Relaxed structures from a DFT study of CH3CH2CH adsorbed on Si-terminated TiSi(210) (axes b < c < a)

They can include metastable forms and reference structures, such as a clean host or a free molecule. Learned potentials proposed many of the starting structures, and made any amorphous part.

A slab (C3H6Si32Ti32), relaxed in rev-vdW-DF2 with the first 36 atoms held:
73
Lattice="10.9641 0 0 -4.5495 8.8918 0 0 0 25" pbc="T T F"
Si -0.157 1.901 6
Si 4.657 3.206 6
Si -2.432 6.347 6
Si 2.382 7.652 6
Ti 2.087 3.151 6.142
Ti 6.984 4.295 6.142
Ti -0.188 7.597 6.142
Ti 4.709 8.741 6.142
Ti 1.447 0.019 6.636
Ti 6.344 1.162 6.636
Ti -0.828 4.465 6.636
Ti 4.069 5.608 6.636
Si 3.774 1.107 6.778
Si 8.588 2.413 6.778
Si 1.499 5.553 6.778
Si 6.313 6.859 6.778
Si 8.401 0.67 8.426
Si 2.251 1.975 8.426
Si 6.126 5.116 8.426
Si -0.024 6.421 8.426
Ti -0.319 1.92 8.568
Ti 4.578 3.064 8.568
Ti -2.594 6.366 8.568
Ti 2.303 7.51 8.568
Ti 7.73 3.234 9.062
Ti 1.663 4.377 9.062
Ti 5.455 7.68 9.062
Ti -0.612 8.823 9.062
Si 6.182 1.181 9.204
Si -0.907 4.322 9.204
Si 3.907 5.627 9.204
Si -3.182 8.768 9.204
Si -0.155 0.744 10.852
Si 3.72 3.885 10.852
Si -2.43 5.19 10.852
Si 1.445 8.331 10.852
Ti 8.229 0.694 11.036
Ti 2.17 1.825 11.045
Ti 5.96 5.153 11.031
Ti -0.101 6.265 11.031
Ti 5.318 1.992 11.504
Ti -0.749 3.135 11.506
Ti 3.052 6.444 11.514
Ti -3.035 7.582 11.521
Si 7.62 3.139 11.608
Si 1.516 4.346 11.624
Si 5.343 7.588 11.646
Si -0.763 8.79 11.624
Ti -0.255 0.672 13.345
Ti 3.572 3.909 13.353
Si 6.132 3.87 13.418
Ti -2.575 5.109 13.391
Ti 1.326 8.355 13.351
Si 1.285 2.741 13.53
Si -0.957 7.188 13.475
Si 3.898 8.363 13.533
Ti 2.969 0.881 13.762
Ti 7.863 1.905 13.751
Ti 0.656 5.288 13.76
Ti 5.641 6.339 13.829
Si 5.257 1.823 14.197
Si -0.969 3.225 14.181
Si 2.953 6.277 14.179
Si -3.175 7.825 14.263
C 7.386 6.207 15.158
H -2.702 5.576 15.469
H 5.248 6.327 15.804
C 6.314 6.194 16.229
H 6.18 4.029 16.441
H 6.385 7.089 16.872
C 6.281 4.922 17.073
H 7.214 4.832 17.65
H 5.438 4.94 17.779

A slab (C3H6Si32Ti32), relaxed in rev-vdW-DF2 with the first 36 atoms held:
73
Lattice="10.9641 0 0 -4.5495 8.8918 0 0 0 25" pbc="T T F"
Si -0.157 1.901 6
Si 4.657 3.206 6
Si -2.432 6.347 6
Si 2.382 7.652 6
Ti 2.087 3.151 6.142
Ti 6.984 4.295 6.142
Ti -0.188 7.597 6.142
Ti 4.709 8.741 6.142
Ti 1.447 0.019 6.636
Ti 6.344 1.162 6.636
Ti -0.828 4.465 6.636
Ti 4.069 5.608 6.636
Si 3.774 1.107 6.778
Si 8.588 2.413 6.778
Si 1.499 5.553 6.778
Si 6.313 6.859 6.778
Si 8.401 0.67 8.426
Si 2.251 1.975 8.426
Si 6.126 5.116 8.426
Si -0.024 6.421 8.426
Ti -0.319 1.92 8.568
Ti 4.578 3.064 8.568
Ti -2.594 6.366 8.568
Ti 2.303 7.51 8.568
Ti 7.73 3.234 9.062
Ti 1.663 4.377 9.062
Ti 5.455 7.68 9.062
Ti -0.612 8.823 9.062
Si 6.182 1.181 9.204
Si -0.907 4.322 9.204
Si 3.907 5.627 9.204
Si -3.182 8.768 9.204
Si -0.155 0.744 10.852
Si 3.72 3.885 10.852
Si -2.43 5.19 10.852
Si 1.445 8.331 10.852
Ti 8.234 0.707 11.031
Ti 2.173 1.819 11.032
Ti 5.954 5.141 11.036
Ti -0.104 6.271 11.045
Ti 5.326 1.998 11.513
Ti -0.76 3.136 11.522
Ti 3.043 6.438 11.506
Ti -3.023 7.581 11.506
Si 7.616 3.143 11.644
Si 1.512 4.344 11.626
Si 5.345 7.585 11.61
Si -0.758 8.792 11.624
Ti -2.527 5.117 13.345
Ti -0.296 0.663 13.386
Ti 3.602 3.911 13.352
Si 3.859 8.316 13.425
Ti 1.298 8.355 13.353
Si 1.318 2.742 13.477
Si 6.174 3.918 13.534
Si -0.989 7.187 13.53
Ti 2.931 0.842 13.759
Ti 7.918 1.895 13.822
Ti 0.695 5.327 13.763
Ti 5.589 6.351 13.754
Si 5.227 1.832 14.176
Si 2.983 6.271 14.203
Si -3.242 7.67 14.181
Si -0.9 3.377 14.269
C 9.663 1.748 15.151
H -0.418 1.121 15.456
H 7.525 1.854 15.791
C 8.586 1.7 16.211
H 8.528 0.681 16.629
H 8.71 3.76 16.906
C 8.701 2.744 17.327
H -1.327 2.597 17.886
H 7.857 2.665 18.028

A slab (C3H6Si32Ti32), relaxed in rev-vdW-DF2 with the first 36 atoms held:
73
Lattice="10.9641 0 0 -4.5495 8.8918 0 0 0 25" pbc="T T F"
Si -0.157 1.901 6
Si 4.657 3.206 6
Si -2.432 6.347 6
Si 2.382 7.652 6
Ti 2.087 3.151 6.142
Ti 6.984 4.295 6.142
Ti -0.188 7.597 6.142
Ti 4.709 8.741 6.142
Ti 1.447 0.019 6.636
Ti 6.344 1.162 6.636
Ti -0.828 4.465 6.636
Ti 4.069 5.608 6.636
Si 3.774 1.107 6.778
Si 8.588 2.413 6.778
Si 1.499 5.553 6.778
Si 6.313 6.859 6.778
Si 8.401 0.67 8.426
Si 2.251 1.975 8.426
Si 6.126 5.116 8.426
Si -0.024 6.421 8.426
Ti -0.319 1.92 8.568
Ti 4.578 3.064 8.568
Ti -2.594 6.366 8.568
Ti 2.303 7.51 8.568
Ti 7.73 3.234 9.062
Ti 1.663 4.377 9.062
Ti 5.455 7.68 9.062
Ti -0.612 8.823 9.062
Si 6.182 1.181 9.204
Si -0.907 4.322 9.204
Si 3.907 5.627 9.204
Si -3.182 8.768 9.204
Si -0.155 0.744 10.852
Si 3.72 3.885 10.852
Si -2.43 5.19 10.852
Si 1.445 8.331 10.852
Ti 8.236 0.708 11.04
Ti 2.173 1.817 11.04
Ti 5.951 5.144 11.029
Ti -0.099 6.265 11.041
Ti 5.319 1.996 11.513
Ti -0.766 3.133 11.522
Ti 3.041 6.431 11.507
Ti -3.022 7.575 11.498
Si 7.604 3.149 11.617
Si 1.51 4.334 11.631
Si 5.345 7.584 11.612
Si -0.757 8.788 11.618
Ti -2.526 5.115 13.324
Ti 3.595 3.901 13.356
Si 3.865 8.304 13.43
Ti 1.307 8.354 13.354
Ti -0.289 0.653 13.454
Si 1.315 2.729 13.504
Si 6.171 3.915 13.519
Si -0.965 7.175 13.516
Ti 7.903 1.891 13.747
Ti 2.959 0.832 13.76
Ti 0.695 5.309 13.775
Ti 5.588 6.347 13.753
Si -3.207 7.62 14.146
Si 5.262 1.824 14.197
Si -0.914 3.36 14.236
Si 2.982 6.26 14.203
C 9.519 1.768 15.162
H 0.295 0.537 15.592
H 8.496 1.82 15.653
C -0.52 1.088 16.146
H 4.634 8.238 16.494
H 0.059 1.833 16.723
C 9.748 0.094 17.072
H 9.039 0.615 17.734
H 5.929 8.458 17.7

A slab (C3H6Si32Ti32), relaxed in rev-vdW-DF2 with the first 36 atoms held:
73
Lattice="10.9641 0 0 -4.5495 8.8918 0 0 0 25" pbc="T T F"
Si -0.157 1.901 6
Si 4.657 3.206 6
Si -2.432 6.347 6
Si 2.382 7.652 6
Ti 2.087 3.151 6.142
Ti 6.984 4.295 6.142
Ti -0.188 7.597 6.142
Ti 4.709 8.741 6.142
Ti 1.447 0.019 6.636
Ti 6.344 1.162 6.636
Ti -0.828 4.465 6.636
Ti 4.069 5.608 6.636
Si 3.774 1.107 6.778
Si 8.588 2.413 6.778
Si 1.499 5.553 6.778
Si 6.313 6.859 6.778
Si 8.401 0.67 8.426
Si 2.251 1.975 8.426
Si 6.126 5.116 8.426
Si -0.024 6.421 8.426
Ti -0.319 1.92 8.568
Ti 4.578 3.064 8.568
Ti -2.594 6.366 8.568
Ti 2.303 7.51 8.568
Ti 7.73 3.234 9.062
Ti 1.663 4.377 9.062
Ti 5.455 7.68 9.062
Ti -0.612 8.823 9.062
Si 6.182 1.181 9.204
Si -0.907 4.322 9.204
Si 3.907 5.627 9.204
Si -3.182 8.768 9.204
Si -0.155 0.744 10.852
Si 3.72 3.885 10.852
Si -2.43 5.19 10.852
Si 1.445 8.331 10.852
Ti 8.235 0.707 11.031
Ti 2.174 1.819 11.032
Ti 5.954 5.141 11.036
Ti -0.104 6.271 11.045
Ti 5.326 1.998 11.513
Ti -0.761 3.136 11.522
Ti 3.043 6.438 11.506
Ti -3.023 7.581 11.506
Si 7.616 3.142 11.644
Si 1.512 4.343 11.626
Si 5.345 7.585 11.61
Si -0.758 8.792 11.624
Ti -2.527 5.116 13.345
Ti -0.296 0.662 13.386
Ti 3.602 3.91 13.352
Si 3.859 8.316 13.424
Ti 1.298 8.355 13.353
Si 1.318 2.742 13.477
Si 6.174 3.918 13.534
Si -0.988 7.186 13.53
Ti 2.93 0.842 13.759
Ti 7.918 1.894 13.821
Ti 0.695 5.326 13.763
Ti 5.589 6.351 13.754
Si 5.227 1.832 14.176
Si 2.983 6.271 14.203
Si -3.242 7.67 14.181
Si -0.901 3.377 14.271
C 9.663 1.746 15.15
H -0.418 1.119 15.454
H 7.524 1.846 15.79
C 8.585 1.692 16.209
H 8.529 0.67 16.622
H 8.704 3.749 16.914
C 8.697 2.73 17.329
H 9.633 2.582 17.888
H 7.853 2.647 18.03

A slab (C3H6Si32Ti32), relaxed in rev-vdW-DF2 with the first 36 atoms held:
73
Lattice="10.9641 0 0 -4.5495 8.8918 0 0 0 25" pbc="T T F"
Si -0.157 1.901 6
Si 4.657 3.206 6
Si -2.432 6.347 6
Si 2.382 7.652 6
Ti 2.087 3.151 6.142
Ti 6.984 4.295 6.142
Ti -0.188 7.597 6.142
Ti 4.709 8.741 6.142
Ti 1.447 0.019 6.636
Ti 6.344 1.162 6.636
Ti -0.828 4.465 6.636
Ti 4.069 5.608 6.636
Si 3.774 1.107 6.778
Si 8.588 2.413 6.778
Si 1.499 5.553 6.778
Si 6.313 6.859 6.778
Si 8.401 0.67 8.426
Si 2.251 1.975 8.426
Si 6.126 5.116 8.426
Si -0.024 6.421 8.426
Ti -0.319 1.92 8.568
Ti 4.578 3.064 8.568
Ti -2.594 6.366 8.568
Ti 2.303 7.51 8.568
Ti 7.73 3.234 9.062
Ti 1.663 4.377 9.062
Ti 5.455 7.68 9.062
Ti -0.612 8.823 9.062
Si 6.182 1.181 9.204
Si -0.907 4.322 9.204
Si 3.907 5.627 9.204
Si -3.182 8.768 9.204
Si -0.155 0.744 10.852
Si 3.72 3.885 10.852
Si -2.43 5.19 10.852
Si 1.445 8.331 10.852
Ti 8.223 0.694 11.034
Ti 2.175 1.826 11.042
Ti 5.953 5.138 11.044
Ti -0.104 6.271 11.033
Ti 5.33 1.996 11.521
Ti -0.755 3.138 11.514
Ti 3.039 6.446 11.496
Ti -3.021 7.59 11.511
Si 7.624 3.14 11.644
Si 1.511 4.35 11.616
Si 5.355 7.574 11.608
Si -0.754 8.794 11.618
Ti -0.194 0.634 13.348
Ti 3.565 3.982 13.357
Ti -2.482 5.111 13.352
Si 3.952 8.34 13.441
Ti 1.357 8.447 13.383
Si 1.295 2.754 13.524
Si 6.182 3.956 13.496
Si -0.951 7.201 13.525
Ti 2.858 0.818 13.724
Ti 7.817 1.855 13.82
Ti 0.655 5.278 13.761
Ti 5.585 6.355 13.769
Si 5.062 1.966 14.208
Si -0.951 3.203 14.169
Si 2.958 6.317 14.183
Si -3.218 7.623 14.196
C 6.348 0.965 15.176
H 1.422 8.858 15.518
H 8.033 2.287 15.781
C 7.249 1.575 16.23
H 4.034 8.761 16.474
H 6.687 2.29 16.858
C 8.003 0.566 17.095
H 2.743 8.871 17.697
H 8.695 1.079 17.777
